Relaxed structures from a DFT study of Al(CH3CH(CH2)CH3)(CH2CHCH2) adsorbed on Al/Rh-terminated RhAl(110)

They can include metastable forms and reference structures, such as a clean host or a free molecule. Learned potentials proposed many of the starting structures, and made any amorphous part.

A slab (Al33C7H14Rh32), relaxed in rev-vdW-DF2 with the first 32 atoms held:
86
Lattice="10.3569 0 0 -3.4523 9.7646 0 0 0 25" pbc="T T F"
Rh 0.863 1.221 6
Al 3.452 1.221 6
Rh 6.042 1.221 6
Al 8.631 1.221 6
Al 0 3.662 6
Rh 2.589 3.662 6
Al 5.178 3.662 6
Rh 7.768 3.662 6
Rh -0.863 6.103 6
Al 1.726 6.103 6
Rh 4.315 6.103 6
Al 6.905 6.103 6
Al -1.726 8.544 6
Rh 0.863 8.544 6
Al 3.452 8.544 6
Rh 6.042 8.544 6
Al 0 0 8.114
Rh 2.589 0 8.114
Al 5.178 0 8.114
Rh 7.768 0 8.114
Rh -0.863 2.441 8.114
Al 1.726 2.441 8.114
Rh 4.315 2.441 8.114
Al 6.905 2.441 8.114
Al -1.726 4.882 8.114
Rh 0.863 4.882 8.114
Al 3.452 4.882 8.114
Rh 6.042 4.882 8.114
Rh -2.589 7.324 8.114
Al 0 7.324 8.114
Rh 2.589 7.324 8.114
Al 5.179 7.324 8.114
Rh 0.872 1.21 10.187
Rh 6.044 1.228 10.179
Al 8.638 1.227 10.245
Al -0.006 3.658 10.248
Rh 2.596 3.66 10.19
Al 5.182 3.669 10.247
Rh 7.761 3.665 10.184
Rh -0.866 6.104 10.186
Rh 4.283 6.122 10.208
Al -1.731 8.534 10.241
Rh 0.88 8.532 10.191
Rh 6.046 8.541 10.186
Al 3.453 1.223 10.253
Al 1.721 6.101 10.28
Al 6.901 6.098 10.254
Al 3.459 8.547 10.264
Rh 7.801 0.017 12.246
Rh 2.609 0.003 12.291
Al 5.208 0 12.325
Rh 4.305 2.408 12.309
Rh 9.482 2.441 12.254
Rh 0.843 4.87 12.256
Rh 6.022 4.873 12.255
Rh -2.583 7.332 12.263
Al 1.692 2.44 12.404
Al 3.448 4.842 12.435
Al 8.613 4.867 12.436
Al -0.018 7.336 12.41
Rh 2.578 7.328 12.399
Al 5.204 7.323 12.383
Al 0.032 0.02 12.49
Al 6.893 2.447 12.476
Al 3.566 1.09 14.39
C 2.457 7.331 14.677
H 3.399 6.794 14.828
H 3.479 9.199 14.86
H 2.554 3.975 15.044
H 1.577 6.778 15.021
C 2.496 8.716 14.951
C 1.43 9.528 15.443
H 1.468 1.764 15.661
H 4.898 3.475 15.692
C 2.537 1.975 15.858
H 0.613 8.957 15.912
C 2.736 3.49 16.029
H 5.248 0.58 16.087
C 4.17 3.817 16.448
H 4.319 4.9 16.579
H 0.691 3.907 16.671
H 2.773 1.47 16.816
C 1.723 4.089 17.01
H 1.862 5.178 17.116
H 4.413 3.327 17.406
H 1.835 3.636 18.008

A slab (Al33C7H14Rh32), relaxed in rev-vdW-DF2 with the first 32 atoms held:
86
Lattice="10.3569 0 0 -3.4523 9.7646 0 0 0 25" pbc="T T F"
Rh 0.863 1.221 6
Al 3.452 1.221 6
Rh 6.042 1.221 6
Al 8.631 1.221 6
Al 0 3.662 6
Rh 2.589 3.662 6
Al 5.178 3.662 6
Rh 7.768 3.662 6
Rh -0.863 6.103 6
Al 1.726 6.103 6
Rh 4.315 6.103 6
Al 6.905 6.103 6
Al -1.726 8.544 6
Rh 0.863 8.544 6
Al 3.452 8.544 6
Rh 6.042 8.544 6
Al 0 0 8.114
Rh 2.589 0 8.114
Al 5.178 0 8.114
Rh 7.768 0 8.114
Rh -0.863 2.441 8.114
Al 1.726 2.441 8.114
Rh 4.315 2.441 8.114
Al 6.905 2.441 8.114
Al -1.726 4.882 8.114
Rh 0.863 4.882 8.114
Al 3.452 4.882 8.114
Rh 6.042 4.882 8.114
Rh -2.589 7.324 8.114
Al 0 7.324 8.114
Rh 2.589 7.324 8.114
Al 5.179 7.324 8.114
Rh 0.867 1.222 10.183
Al 3.45 1.224 10.248
Rh 6.069 1.197 10.215
Al 0.005 3.672 10.234
Rh 2.592 3.659 10.18
Rh 7.76 3.664 10.181
Rh -0.869 6.107 10.18
Al 1.725 6.098 10.244
Rh 4.316 6.102 10.186
Al 6.899 6.092 10.238
Rh 0.862 8.549 10.19
Rh 6.018 8.561 10.209
Al 8.629 1.227 10.269
Al 5.173 3.658 10.251
Al -1.72 8.546 10.257
Al 3.454 8.543 10.275
Rh 4.308 2.422 12.248
Rh -0.851 2.494 12.233
Rh 0.864 4.875 12.244
Rh 2.585 7.308 12.249
Rh 6.047 4.884 12.26
Rh -2.577 7.327 12.281
Rh -0.893 9.746 12.31
Rh 7.789 0.005 12.432
Al 10.337 0.044 12.356
Al 6.895 2.46 12.389
Al 3.443 4.862 12.434
Al 0 7.301 12.426
Al 5.213 7.305 12.401
Al 1.684 9.757 12.416
Al 1.737 2.44 12.476
Al -1.72 4.918 12.48
Al -2.159 8.649 14.399
C 7.419 0.407 14.589
C 5.07 9.289 14.6
H 0.392 7.12 14.814
H 4.818 8.234 14.783
H 6.436 0.015 14.864
H 7.593 1.444 14.893
H -0.313 0.992 15.019
C 6.46 9.66 15.017
H -1.556 5.665 15.503
H 0.027 4.969 15.931
C 0.003 7.154 15.863
C -1.005 8.304 15.984
C -0.661 5.805 16.132
H -0.473 9.264 16.132
H 6.57 9.326 16.072
H 1.748 8.294 16.512
H 1.962 6.525 16.603
C 1.24 7.346 16.745
H -1.629 8.161 16.886
H -0.982 5.742 17.185
H 0.956 7.372 17.81

A slab (Al33C7H14Rh32), relaxed in rev-vdW-DF2 with the first 32 atoms held:
86
Lattice="10.3569 0 0 -3.4523 9.7646 0 0 0 25" pbc="T T F"
Rh 0.863 1.221 6
Al 3.452 1.221 6
Rh 6.042 1.221 6
Al 8.631 1.221 6
Al 0 3.662 6
Rh 2.589 3.662 6
Al 5.178 3.662 6
Rh 7.768 3.662 6
Rh -0.863 6.103 6
Al 1.726 6.103 6
Rh 4.315 6.103 6
Al 6.905 6.103 6
Al -1.726 8.544 6
Rh 0.863 8.544 6
Al 3.452 8.544 6
Rh 6.042 8.544 6
Al 0 0 8.114
Rh 2.589 0 8.114
Al 5.178 0 8.114
Rh 7.768 0 8.114
Rh -0.863 2.441 8.114
Al 1.726 2.441 8.114
Rh 4.315 2.441 8.114
Al 6.905 2.441 8.114
Al -1.726 4.882 8.114
Rh 0.863 4.882 8.114
Al 3.452 4.882 8.114
Rh 6.042 4.882 8.114
Rh -2.589 7.324 8.114
Al 0 7.324 8.114
Rh 2.589 7.324 8.114
Al 5.179 7.324 8.114
Rh 0.864 1.22 10.186
Al 3.447 1.21 10.238
Rh 6.035 1.224 10.18
Al 8.629 1.216 10.244
Rh 2.566 3.679 10.21
Rh 7.767 3.667 10.189
Rh -0.835 6.079 10.215
Rh 4.319 6.104 10.184
Al 6.903 6.106 10.247
Rh 0.855 8.547 10.181
Rh 6.045 8.542 10.18
Al 3.457 8.555 10.234
Al 0.002 3.661 10.275
Al 5.184 3.663 10.258
Al 1.724 6.109 10.269
Al -1.732 8.541 10.251
Rh 9.49 2.426 12.249
Rh 7.76 7.304 12.248
Rh 2.601 7.377 12.233
Rh 4.317 9.758 12.245
Rh 2.595 0.002 12.26
Rh 4.328 2.445 12.282
Rh 6.012 4.864 12.309
Al 1.761 2.423 12.401
Al 6.906 2.419 12.427
Rh 0.883 4.888 12.431
Al 3.432 4.927 12.36
Al 8.588 4.875 12.415
Al -0.01 7.343 12.389
Al 6.896 9.744 12.435
Al 5.185 0.035 12.481
Al 5.19 7.323 12.476
Al 4.75 3.771 14.397
C 1.619 4.41 14.595
C 0.511 5.288 14.587
H 7.349 2.325 14.844
H 1.37 3.354 14.78
H -0.47 4.891 14.863
H 0.681 6.326 14.892
C 3.008 4.786 15.007
H 3.136 5.884 15.008
H 5.444 0.793 15.489
H 7.043 0.152 15.94
C 6.94 2.336 15.884
C 5.888 3.446 15.996
C 6.322 0.961 16.134
H 3.124 4.455 16.062
H 6.38 4.425 16.163
H 8.625 3.539 16.579
H 8.907 1.779 16.661
C 8.15 2.569 16.794
H 5.252 3.271 16.885
H 5.984 0.88 17.181
H 7.843 2.575 17.852

A slab (Al33C7H14Rh32), relaxed in rev-vdW-DF2 with the first 32 atoms held:
86
Lattice="10.3569 0 0 -3.4523 9.7646 0 0 0 25" pbc="T T F"
Rh 0.863 1.221 6
Al 3.452 1.221 6
Rh 6.042 1.221 6
Al 8.631 1.221 6
Al 0 3.662 6
Rh 2.589 3.662 6
Al 5.178 3.662 6
Rh 7.768 3.662 6
Rh -0.863 6.103 6
Al 1.726 6.103 6
Rh 4.315 6.103 6
Al 6.905 6.103 6
Al -1.726 8.544 6
Rh 0.863 8.544 6
Al 3.452 8.544 6
Rh 6.042 8.544 6
Al 0 0 8.114
Rh 2.589 0 8.114
Al 5.178 0 8.114
Rh 7.768 0 8.114
Rh -0.863 2.441 8.114
Al 1.726 2.441 8.114
Rh 4.315 2.441 8.114
Al 6.905 2.441 8.114
Al -1.726 4.882 8.114
Rh 0.863 4.882 8.114
Al 3.452 4.882 8.114
Rh 6.042 4.882 8.114
Rh -2.589 7.324 8.114
Al 0 7.324 8.114
Rh 2.589 7.324 8.114
Al 5.179 7.324 8.114
Rh 0.866 1.218 10.18
Rh 6.033 1.223 10.181
Al 8.636 1.231 10.234
Al -0.001 3.657 10.244
Rh 2.59 3.661 10.186
Al 5.173 3.651 10.237
Rh 7.761 3.666 10.18
Rh -0.864 6.108 10.189
Rh 4.292 6.12 10.21
Al -1.728 8.547 10.247
Rh 0.891 8.52 10.215
Rh 6.045 8.544 10.184
Al 3.447 1.217 10.251
Al 1.728 6.102 10.275
Al 6.91 6.104 10.257
Al 3.45 8.55 10.269
Rh 7.779 0.053 12.233
Rh 9.495 2.434 12.245
Rh 0.859 4.867 12.249
Rh -0.87 9.745 12.248
Rh 4.321 2.443 12.26
Rh 6.053 4.886 12.28
Rh 7.739 7.304 12.31
Al 5.168 0.019 12.389
Al 1.717 2.42 12.435
Al 3.487 4.864 12.4
Al 8.631 4.86 12.427
Al -0.043 7.316 12.416
Rh 2.609 7.329 12.431
Al 5.158 7.367 12.361
Al 6.911 2.476 12.48
Al -3.441 9.763 12.476
Al 6.475 6.21 14.396
C 3.344 6.852 14.594
C 2.237 7.731 14.587
H -1.327 4.695 14.837
H 3.096 5.796 14.78
H 1.255 7.336 14.863
H 2.408 8.769 14.891
C 4.735 7.23 15.004
H 4.862 8.327 15.001
H 7.078 3.227 15.487
H 8.656 2.533 15.935
C 8.626 4.72 15.879
C 7.611 5.864 15.993
C 7.963 3.366 16.131
H 4.851 6.901 16.059
H -2.221 6.827 16.152
H -0.001 5.863 16.565
H 0.217 4.094 16.652
C -0.511 4.911 16.784
H 6.976 5.714 16.887
H 7.624 3.296 17.178
H -0.813 4.931 17.844

A slab (Al33C7H14Rh32), relaxed in rev-vdW-DF2 with the first 32 atoms held:
86
Lattice="10.3569 0 0 -3.4523 9.7646 0 0 0 25" pbc="T T F"
Rh 0.863 1.221 6
Al 3.452 1.221 6
Rh 6.042 1.221 6
Al 8.631 1.221 6
Al 0 3.662 6
Rh 2.589 3.662 6
Al 5.178 3.662 6
Rh 7.768 3.662 6
Rh -0.863 6.103 6
Al 1.726 6.103 6
Rh 4.315 6.103 6
Al 6.905 6.103 6
Al -1.726 8.544 6
Rh 0.863 8.544 6
Al 3.452 8.544 6
Rh 6.042 8.544 6
Al 0 0 8.114
Rh 2.589 0 8.114
Al 5.178 0 8.114
Rh 7.768 0 8.114
Rh -0.863 2.441 8.114
Al 1.726 2.441 8.114
Rh 4.315 2.441 8.114
Al 6.905 2.441 8.114
Al -1.726 4.882 8.114
Rh 0.863 4.882 8.114
Al 3.452 4.882 8.114
Rh 6.042 4.882 8.114
Rh -2.589 7.324 8.114
Al 0 7.324 8.114
Rh 2.589 7.324 8.114
Al 5.179 7.324 8.114
Rh 0.86 1.222 10.186
Rh 6.01 1.24 10.208
Rh 2.607 3.649 10.191
Al -0.005 3.652 10.241
Rh 7.773 3.659 10.186
Rh -0.853 6.093 10.187
Rh 4.319 6.109 10.179
Al 6.913 6.109 10.245
Al -1.732 8.541 10.248
Rh 0.87 8.542 10.19
Rh 6.036 8.547 10.184
Al 3.456 8.551 10.246
Al 3.447 1.219 10.28
Al 8.628 1.216 10.254
Al 5.186 3.665 10.264
Al 1.726 6.105 10.253
Rh 6.075 4.899 12.246
Rh -0.856 2.45 12.263
Rh 0.884 4.886 12.293
Al 3.482 4.882 12.325
Rh 2.58 7.291 12.306
Rh 7.757 7.324 12.254
Rh -0.882 9.752 12.256
Rh 4.296 9.755 12.255
Rh 4.305 2.446 12.399
Al 6.931 2.44 12.383
Al 1.709 2.454 12.411
Al -0.033 7.323 12.407
Al 1.722 9.724 12.435
Al 6.887 9.75 12.436
Al -1.693 4.903 12.49
Al 5.168 7.329 12.475
Al 1.85 5.974 14.391
C 4.196 2.447 14.677
H 5.139 1.911 14.828
H 5.218 4.316 14.848
C 4.235 3.833 14.943
H 3.317 1.895 15.025
H 0.932 8.883 15.062
C 3.17 4.648 15.436
H -0.229 6.71 15.666
H 3.26 8.301 15.69
H 2.357 4.077 15.913
C 0.848 6.88 15.863
C 1.102 8.387 16.043
H 3.541 5.463 16.078
C 2.55 8.661 16.454
H 2.736 9.738 16.592
H -0.922 8.869 16.703
H 1.066 6.362 16.818
C 0.117 9.014 17.035
H 3.746 0.332 17.146
H 2.783 8.156 17.407
H 0.221 8.552 18.03
